Relaxed point defects in CdBe4Te5 (Cmc21)

Each is one defect in a periodic cell, named by the atoms that it adds and removes. Nearby atoms may have rearranged, and its site needn't be the most stable one. Unless it was free, the lattice is the bulk crystal's, which may come from another functional.

One interstitial H atom (Be24Cd6HTe30, charge +1), loosely relaxed in r2SCAN+rVV10:
61
Lattice="0 7.0659 -6.7227 -10.298 3.533 0 0 7.0659 13.4453" pbc="T T T"
Te -2.352 5.917 -4.251
Te -4.116 9.44 -4.23
Te -7.945 9.46 -4.249
Be -6.06 8.201 -3.353
Cd -10.294 8.284 -3.358
Be -2.278 8.13 -3.302
Te -7.908 4.596 -0.902
Te -4.11 4.643 -0.868
Te -6.181 8.178 -0.867
Te -2.352 8.168 -0.875
Te -7.944 11.71 -0.874
Cd -0.012 2.386 -0.76
Te -10.293 8.634 -0.561
Be -4.259 2.346 0.006
Be -6.057 5.885 0.012
Be -2.233 5.925 0.031
Be -4.239 9.422 0.016
Be -8.058 9.464 0.031
Cd -0.003 9.372 0.063
H -10.285 5.317 1.279
Te -6.185 5.918 2.496
Te -2.368 5.936 2.464
Te -4.1 9.438 2.501
Te -7.922 9.478 2.464
Te -6.178 12.976 2.503
Te -10.295 12.601 2.804
Te -0.004 1.993 2.955
Cd -10.287 8.362 3.336
Be -8.018 4.606 3.424
Be -4.233 4.677 3.375
Be -6.05 8.219 3.378
Be -2.194 8.175 3.399
Be -8.085 11.715 3.394
Be -4.216 11.747 3.362
Cd -10.291 15.322 3.38
Te -2.34 8.147 5.837
Te -7.953 11.686 5.834
Te -4.112 4.649 5.856
Te -6.183 8.183 5.856
Te -4.108 11.707 5.853
Te -6.203 15.241 5.855
Te -10.293 8.534 6.11
Te -0.001 12.092 6.143
Be -6.05 5.892 6.741
Be -2.192 5.903 6.737
Be -8.099 9.44 6.736
Be -4.228 9.402 6.724
Cd 0 9.373 6.693
Be -6.065 12.933 6.725
Be -2.199 12.954 6.755
Be -8.112 16.497 6.757
Te -2.33 5.915 9.176
Te -4.116 9.433 9.21
Te -7.96 9.452 9.177
Te -6.185 12.97 9.213
Te -0.007 9.072 9.491
Be -2.226 8.147 10.087
Be -6.071 8.215 10.084
Be -8.077 11.683 10.083
Be -4.237 11.732 10.087
Te -2.402 8.12 12.549

One interstitial H atom (Be24Cd6HTe30, charge -1), loosely relaxed in r2SCAN+rVV10:
61
Lattice="0 7.0659 -6.7227 -10.298 3.533 0 0 7.0659 13.4453" pbc="T T T"
Te -2.344 5.933 -4.283
Te -7.984 9.465 -4.301
Te -4.104 9.454 -4.284
Be -6.07 8.235 -3.452
Be -2.193 8.168 -3.328
Cd -0.016 4.764 -3.243
Te -6.248 8.058 -1.011
Te -7.93 11.784 -0.963
Te -8.028 4.629 -0.918
Te -4.162 4.641 -0.923
Te -2.447 8.199 -0.929
Te -0.034 5.148 -0.545
Cd -0.045 2.457 -0.051
Be -2.241 5.935 -0.096
Cd -0.076 9.271 -0.083
Be -4.243 2.349 -0.047
Be -6.11 5.831 -0.036
Be -4.801 9.714 0.167
Be -7.161 9.864 0.262
H -5.948 10.416 0.719
Te -6.195 5.942 2.449
Te -2.361 5.948 2.394
Te -6.184 12.994 2.446
Te -4.068 9.44 2.524
Te -7.968 9.452 2.49
Te -0.008 1.983 2.713
Te -10.275 12.601 2.71
Be -8.091 4.648 3.327
Be -4.233 4.709 3.299
Cd -0.046 4.699 3.284
Be -4.22 11.76 3.331
Cd 0 11.775 3.328
Be -2.157 8.163 3.356
Be -6.054 8.258 3.374
Be -8.083 11.707 3.358
Te -4.103 4.743 5.773
Te -2.319 8.173 5.802
Te -6.175 8.268 5.843
Te -7.972 11.724 5.799
Te -4.106 11.75 5.823
Te -6.213 15.26 5.816
Te -10.286 8.513 6.074
Te -0.023 12.095 6.095
Be -6.054 5.982 6.643
Be -2.165 5.925 6.695
Be -4.205 9.442 6.692
Cd -0.005 9.399 6.723
Be -8.128 9.476 6.705
Be -6.081 12.954 6.687
Be -2.206 13.012 6.729
Be -8.134 16.527 6.712
Te -2.332 5.944 9.145
Te -4.107 9.448 9.181
Te -7.969 9.488 9.152
Te -6.206 12.981 9.166
Te -0.009 9.124 9.478
Be -6.077 8.228 10.045
Be -4.238 11.761 10.042
Be -2.189 8.183 10.081
Be -8.121 11.725 10.086
Te -2.345 8.173 12.519

One interstitial H atom (Be24Cd6HTe30, atomic moments summing to 0.6 μB), loosely relaxed in r2SCAN+rVV10:
61
Lattice="0 7.0659 -6.7227 -10.298 3.533 0 0 7.0659 13.4453" pbc="T T T"
Te -2.357 5.919 -4.293
Te -7.985 9.455 -4.288
Te -4.121 9.45 -4.294
Be -6.07 8.208 -3.471
Be -2.222 8.153 -3.377
Cd -0.027 4.746 -3.258
Te -6.138 8.06 -1.012
Te -2.422 8.155 -0.961
Te -7.929 11.772 -0.967
Te -4.177 4.617 -0.924
Te -8.039 4.654 -0.917
Te -0.047 5.194 -0.557
Be -4.253 2.326 -0.056
Cd -0.072 2.473 -0.054
Be -2.301 5.913 -0.052
Be -6.11 5.829 -0.017
Cd -0.046 9.332 -0.046
Be -4.789 9.773 0.215
Be -7.145 9.856 0.25
H -5.953 10.433 0.74
Te -2.365 5.943 2.408
Te -6.178 12.993 2.441
Te -6.193 5.934 2.454
Te -7.958 9.444 2.474
Te -4.059 9.443 2.534
Te -0.017 1.988 2.724
Te -10.276 12.6 2.724
Be -8.097 4.639 3.329
Be -4.233 4.694 3.308
Cd -0.038 4.706 3.288
Be -8.076 11.704 3.345
Be -4.214 11.77 3.336
Cd 0 11.78 3.336
Be -6.052 8.248 3.376
Be -2.155 8.16 3.365
Te -4.093 4.748 5.775
Te -2.31 8.183 5.803
Te -6.178 8.27 5.838
Te -7.977 11.719 5.784
Te -4.106 11.751 5.822
Te -6.229 15.262 5.812
Te -10.287 8.536 6.065
Te -0.021 12.099 6.096
Be -2.16 5.944 6.705
Be -6.06 5.993 6.65
Be -4.202 9.442 6.687
Be -8.12 9.484 6.712
Cd -10.294 12.935 6.72
Be -6.083 12.951 6.672
Be -2.205 13.012 6.719
Be -8.135 16.536 6.72
Te -2.327 5.943 9.144
Te -4.111 9.441 9.171
Te -7.972 9.482 9.157
Te -6.204 12.963 9.152
Te -0.013 9.114 9.479
Be -6.08 8.23 10.044
Be -4.247 11.742 10.036
Be -2.196 8.183 10.076
Be -8.127 11.722 10.082
Te -2.342 8.177 12.514
